Relaxed structures from a DFT study of these cases:
- atomic H on the Ir(111) surface; 1.7 H atoms/nm²
- subsurface interstitial H under the Ir(111) surface; 1.7 H atoms/nm²
- inward diffusion of H at the Ir(111) surface; 1.7 H atoms/nm²
- outward diffusion of H at the Ir(111) surface; 1.7 H atoms/nm²
- the transition state for diffusion of H into the Ir(111) surface; 1.7 H atoms/nm²

They can include metastable forms, forms that only their symmetry keeps from distorting, and reference structures, such as a clean host or a free molecule. Many lattices were held, and may come from another functional. Learned potentials proposed many of the starting structures, and made any amorphous part.

A slab (1 H and 54 Ir atoms), relaxed in rev-vdW-DF2 with the first 18 atoms held:
55
Lattice="8.1915 0 0 -4.0958 7.0941 0 0 0 24.6" pbc="T T F"
Ir 1.365 0.788 5.5
Ir 4.096 0.788 5.5
Ir 6.826 0.788 5.5
Ir 0 3.153 5.5
Ir 2.731 3.153 5.5
Ir 5.461 3.153 5.5
Ir -1.365 5.518 5.5
Ir 1.365 5.518 5.5
Ir 4.096 5.518 5.5
Ir 0 0 7.73
Ir 2.731 0 7.73
Ir 5.461 0 7.73
Ir -1.365 2.365 7.73
Ir 1.365 2.365 7.73
Ir 4.096 2.365 7.73
Ir -2.73 4.729 7.73
Ir 0 4.729 7.73
Ir 2.73 4.729 7.73
Ir 0 1.577 9.938
Ir 2.73 1.579 9.937
Ir 5.462 1.579 9.937
Ir -1.366 3.94 9.937
Ir 1.366 3.94 9.937
Ir 4.096 3.941 9.942
Ir -2.733 6.306 9.937
Ir 0 6.306 9.946
Ir 2.733 6.306 9.937
Ir 1.367 0.788 12.17
Ir 4.096 0.783 12.166
Ir 6.824 0.788 12.17
Ir 0 3.156 12.17
Ir 2.73 3.153 12.174
Ir 5.462 3.153 12.174
Ir -1.36 5.521 12.166
Ir 1.36 5.521 12.166
Ir 4.096 5.519 12.174
Ir 2.731 0.001 14.395
Ir 5.461 0 14.395
Ir 1.368 2.367 14.385
Ir 4.096 2.374 14.393
Ir 6.823 2.367 14.385
Ir 0 4.73 14.395
Ir 2.738 4.726 14.394
Ir 5.454 4.726 14.394
Ir 4.096 7.091 14.385
Ir 0 1.577 16.567
Ir 2.725 1.57 16.565
Ir 5.467 1.57 16.565
Ir -1.356 3.94 16.565
Ir 1.356 3.94 16.566
Ir 4.096 3.941 16.65
Ir -2.728 6.316 16.565
Ir -0.001 6.306 16.573
Ir 2.727 6.316 16.566
H 4.096 3.94 18.256

A slab (1 H and 54 Ir atoms), relaxed in rev-vdW-DF2 with the first 18 atoms held:
55
Lattice="8.1915 0 0 -4.0958 7.0941 0 0 0 24.6" pbc="T T F"
Ir 1.365 0.788 5.5
Ir 4.096 0.788 5.5
Ir 6.826 0.788 5.5
Ir 0 3.153 5.5
Ir 2.731 3.153 5.5
Ir 5.461 3.153 5.5
Ir -1.365 5.518 5.5
Ir 1.365 5.518 5.5
Ir 4.096 5.518 5.5
Ir 0 0 7.73
Ir 2.731 0 7.73
Ir 5.461 0 7.73
Ir -1.365 2.365 7.73
Ir 1.365 2.365 7.73
Ir 4.096 2.365 7.73
Ir -2.73 4.729 7.73
Ir 0 4.729 7.73
Ir 2.73 4.729 7.73
Ir 0 1.578 9.941
Ir 2.731 1.576 9.937
Ir 5.461 1.576 9.937
Ir -1.364 3.941 9.939
Ir 1.365 3.941 9.939
Ir 4.096 3.94 9.937
Ir -2.729 6.305 9.942
Ir 0 6.305 9.939
Ir 2.73 6.305 9.942
Ir 1.365 0.788 12.172
Ir 4.096 0.789 12.167
Ir 6.825 0.788 12.172
Ir 0 3.152 12.174
Ir 2.731 3.153 12.167
Ir 5.46 3.153 12.167
Ir -1.366 5.518 12.174
Ir 1.365 5.518 12.174
Ir 4.095 5.517 12.172
Ir 8.191 0 14.381
Ir -1.365 2.369 14.388
Ir 1.363 2.37 14.387
Ir 4.095 2.364 14.381
Ir -2.726 4.728 14.388
Ir -0.001 4.729 14.396
Ir 2.724 4.728 14.387
Ir -1.362 7.09 14.387
Ir 1.361 7.09 14.388
Ir -0.001 1.561 16.561
Ir 2.725 1.574 16.564
Ir 5.464 1.574 16.565
Ir -1.406 3.918 16.6
Ir 1.404 3.918 16.599
Ir 4.095 3.945 16.564
Ir -2.744 6.312 16.561
Ir 2.742 6.312 16.561
Ir 0 6.351 16.599
H -0.004 4.724 17.601

A slab (1 H and 54 Ir atoms), relaxed in rev-vdW-DF2 with the first 18 atoms held:
55
Lattice="8.1915 0 0 -4.0958 7.0941 0 0 0 24.6" pbc="T T F"
Ir 1.365 0.788 5.5
Ir 4.096 0.788 5.5
Ir 6.826 0.788 5.5
Ir 0 3.153 5.5
Ir 2.731 3.153 5.5
Ir 5.461 3.153 5.5
Ir -1.365 5.518 5.5
Ir 1.365 5.518 5.5
Ir 4.096 5.518 5.5
Ir 0 0 7.73
Ir 2.731 0 7.73
Ir 5.461 0 7.73
Ir -1.365 2.365 7.73
Ir 1.365 2.365 7.73
Ir 4.096 2.365 7.73
Ir -2.73 4.729 7.73
Ir 0 4.729 7.73
Ir 2.73 4.729 7.73
Ir 0.001 1.575 9.938
Ir 2.731 1.576 9.937
Ir 5.46 1.575 9.938
Ir -1.366 3.941 9.938
Ir 1.367 3.941 9.938
Ir 4.094 3.941 9.938
Ir -2.731 6.307 9.938
Ir 0.001 6.307 9.938
Ir 2.731 6.305 9.933
Ir 1.372 0.793 12.176
Ir 4.088 0.793 12.176
Ir 6.826 0.839 12.156
Ir 2.729 3.144 12.176
Ir 0 3.153 12.178
Ir 5.458 3.152 12.178
Ir -1.366 5.52 12.178
Ir 1.321 5.493 12.156
Ir 4.139 5.492 12.156
H 2.73 6.305 13.067
Ir 0.027 0.016 14.435
Ir 5.434 0.015 14.435
Ir -1.367 2.371 14.408
Ir 1.363 2.366 14.4
Ir 4.096 2.365 14.399
Ir -2.726 4.727 14.408
Ir -0.006 4.727 14.408
Ir 2.73 4.699 14.435
Ir -1.366 7.093 14.399
Ir -0.002 1.584 16.593
Ir 2.73 1.576 16.585
Ir 5.461 1.583 16.593
Ir -1.366 3.941 16.599
Ir 1.358 3.938 16.593
Ir 4.103 3.938 16.593
Ir -2.724 6.301 16.593
Ir -0.006 6.3 16.593
Ir 2.731 6.305 16.593

A slab (1 H and 54 Ir atoms), relaxed in rev-vdW-DF2 with the first 18 atoms held:
55
Lattice="8.1915 0 0 -4.0958 7.0941 0 0 0 24.6" pbc="T T F"
Ir 1.365 0.788 5.5
Ir 4.096 0.788 5.5
Ir 6.826 0.788 5.5
Ir 0 3.153 5.5
Ir 2.731 3.153 5.5
Ir 5.461 3.153 5.5
Ir -1.365 5.518 5.5
Ir 1.365 5.518 5.5
Ir 4.096 5.518 5.5
Ir 0 0 7.73
Ir 2.731 0 7.73
Ir 5.461 0 7.73
Ir -1.365 2.365 7.73
Ir 1.365 2.365 7.73
Ir 4.096 2.365 7.73
Ir -2.73 4.729 7.73
Ir 0 4.729 7.73
Ir 2.73 4.729 7.73
Ir 0.002 1.577 9.94
Ir 2.729 1.577 9.94
Ir 5.461 1.576 9.929
Ir -1.362 3.939 9.938
Ir 1.366 3.939 9.94
Ir 4.094 3.94 9.938
Ir -2.731 6.308 9.939
Ir -0.001 6.306 9.929
Ir 2.73 6.306 9.929
Ir 5.462 3.064 12.149
Ir -1.288 5.562 12.149
Ir 4.018 5.562 12.149
Ir 1.365 0.791 12.181
Ir 4.09 0.792 12.186
Ir 6.832 0.791 12.186
Ir 0.003 3.152 12.18
Ir 2.729 3.152 12.181
Ir 1.365 5.511 12.186
H -2.73 4.729 12.763
Ir 0 0.003 14.411
Ir 2.729 0.004 14.412
Ir 5.46 0.001 14.413
Ir -1.361 2.363 14.412
Ir 1.365 2.366 14.405
Ir 4.092 2.364 14.412
Ir 0.004 4.728 14.412
Ir 2.727 4.729 14.411
Ir -2.729 4.728 14.55
Ir -0.005 1.571 16.602
Ir 2.738 1.571 16.602
Ir 5.462 1.588 16.592
Ir -1.322 3.916 16.62
Ir 1.366 3.948 16.602
Ir 4.055 3.918 16.619
Ir -0.01 6.298 16.592
Ir 2.74 6.301 16.593
Ir -2.731 6.352 16.619

A slab (1 H and 54 Ir atoms), relaxed in rev-vdW-DF2 with the first 18 atoms held:
55
Lattice="8.1915 0 0 -4.0958 7.0941 0 0 0 24.6" pbc="T T F"
Ir 1.365 0.788 5.5
Ir 4.096 0.788 5.5
Ir 6.826 0.788 5.5
Ir 0 3.153 5.5
Ir 2.731 3.153 5.5
Ir 5.461 3.153 5.5
Ir -1.365 5.518 5.5
Ir 1.365 5.518 5.5
Ir 4.096 5.518 5.5
Ir 0 0 7.73
Ir 2.731 0 7.73
Ir 5.461 0 7.73
Ir -1.365 2.365 7.73
Ir 1.365 2.365 7.73
Ir 4.096 2.365 7.73
Ir -2.73 4.729 7.73
Ir 0 4.729 7.73
Ir 2.73 4.729 7.73
Ir 0 1.577 9.939
Ir 2.731 1.577 9.939
Ir 5.461 1.578 9.943
Ir -1.366 3.941 9.943
Ir 1.365 3.932 9.934
Ir 4.097 3.941 9.943
Ir -2.73 6.305 9.939
Ir -0.008 6.311 9.935
Ir 2.739 6.311 9.935
Ir 1.364 5.518 12.078
Ir 1.364 0.789 12.182
Ir 4.092 0.793 12.178
Ir 6.828 0.793 12.177
Ir -0.003 3.149 12.177
Ir 2.731 3.149 12.177
Ir 5.459 3.154 12.175
Ir -1.37 5.519 12.178
Ir 4.1 5.52 12.177
H 1.366 5.519 13.836
Ir 0.004 0.004 14.404
Ir 2.726 0.004 14.403
Ir -1.363 2.364 14.403
Ir 1.365 2.36 14.403
Ir 4.094 2.365 14.403
Ir -2.73 4.733 14.402
Ir 5.461 0.092 14.453
Ir -0.077 4.685 14.452
Ir 2.809 4.685 14.453
Ir 0.007 1.573 16.594
Ir 2.724 1.574 16.593
Ir 5.461 1.6 16.623
Ir -1.383 3.932 16.623
Ir 1.365 3.941 16.6
Ir 4.115 3.932 16.623
Ir -2.731 6.315 16.593
Ir -0.001 6.308 16.6
Ir 2.731 6.307 16.6

A slab (1 H and 54 Ir atoms), relaxed in rev-vdW-DF2 with the first 18 atoms held:
55
Lattice="8.1915 0 0 -4.0958 7.0941 0 0 0 24.6" pbc="T T F"
Ir 1.365 0.788 5.5
Ir 4.096 0.788 5.5
Ir 6.826 0.788 5.5
Ir 0 3.153 5.5
Ir 2.731 3.153 5.5
Ir 5.461 3.153 5.5
Ir -1.365 5.518 5.5
Ir 1.365 5.518 5.5
Ir 4.096 5.518 5.5
Ir 0 0 7.73
Ir 2.731 0 7.73
Ir 5.461 0 7.73
Ir -1.365 2.365 7.73
Ir 1.365 2.365 7.73
Ir 4.096 2.365 7.73
Ir -2.73 4.729 7.73
Ir 0 4.729 7.73
Ir 2.73 4.729 7.73
Ir 0 1.575 9.941
Ir 2.73 1.577 9.938
Ir 5.461 1.577 9.938
Ir -1.367 3.942 9.941
Ir 1.367 3.942 9.941
Ir 4.096 3.94 9.938
Ir -2.729 6.306 9.938
Ir 0 6.305 9.938
Ir 2.729 6.307 9.938
Ir 1.366 0.788 12.171
Ir 4.095 0.788 12.172
Ir 6.826 0.788 12.171
Ir 0 3.153 12.168
Ir 2.731 3.153 12.171
Ir 5.46 3.153 12.171
Ir -1.366 5.518 12.171
Ir 1.365 5.519 12.171
Ir 4.096 5.518 12.167
Ir 2.735 0.003 14.396
Ir 5.456 0.003 14.395
Ir 1.368 2.363 14.384
Ir 4.096 2.359 14.395
Ir 6.822 2.362 14.384
Ir 0 4.733 14.384
Ir 2.732 4.73 14.385
Ir 5.46 4.729 14.385
Ir -4.096 7.093 14.385
Ir 0 1.563 16.562
Ir 2.686 1.603 16.592
Ir 5.506 1.601 16.592
Ir -1.376 3.947 16.562
Ir 1.375 3.947 16.562
Ir 4.096 3.95 16.566
Ir -2.74 6.3 16.566
Ir 0 6.254 16.592
Ir 2.739 6.3 16.566
H 4.096 0.789 17.6

A slab (1 H and 54 Ir atoms), relaxed in rev-vdW-DF2 with the first 18 atoms held:
55
Lattice="8.1915 0 0 -4.0958 7.0941 0 0 0 24.6" pbc="T T F"
Ir 1.365 0.788 5.5
Ir 4.096 0.788 5.5
Ir 6.826 0.788 5.5
Ir 0 3.153 5.5
Ir 2.731 3.153 5.5
Ir 5.461 3.153 5.5
Ir -1.365 5.518 5.5
Ir 1.365 5.518 5.5
Ir 4.096 5.518 5.5
Ir 0 0 7.73
Ir 2.731 0 7.73
Ir 5.461 0 7.73
Ir -1.365 2.365 7.73
Ir 1.365 2.365 7.73
Ir 4.096 2.365 7.73
Ir -2.73 4.729 7.73
Ir 0 4.729 7.73
Ir 2.73 4.729 7.73
Ir 0.002 1.577 9.936
Ir 2.731 1.577 9.939
Ir 5.46 1.577 9.937
Ir -1.365 3.941 9.938
Ir 1.366 3.94 9.937
Ir 4.096 3.94 9.937
Ir -2.729 6.307 9.937
Ir 0 6.307 9.937
Ir 2.731 6.306 9.949
Ir 1.367 0.789 12.175
Ir 4.096 0.789 12.175
Ir 6.827 0.783 12.16
Ir 0.004 3.151 12.169
Ir 2.731 3.153 12.175
Ir 5.458 3.151 12.169
Ir -1.364 5.522 12.169
Ir 1.371 5.521 12.16
Ir 4.092 5.521 12.159
Ir 6.828 2.316 14.348
Ir 0.044 4.754 14.348
Ir 5.419 4.755 14.347
Ir 0.004 0.002 14.414
Ir 5.461 0.002 14.413
Ir 1.364 2.367 14.401
Ir 4.1 2.367 14.401
Ir 2.732 4.728 14.413
Ir -1.364 7.092 14.4
H -1.367 3.941 15.286
Ir 0.003 1.584 16.595
Ir 2.731 1.577 16.567
Ir 5.461 1.583 16.595
Ir 1.363 3.937 16.595
Ir 4.102 3.937 16.595
Ir -2.723 6.304 16.595
Ir -0.004 6.305 16.594
Ir 2.731 6.307 16.575
Ir -1.363 3.942 16.923
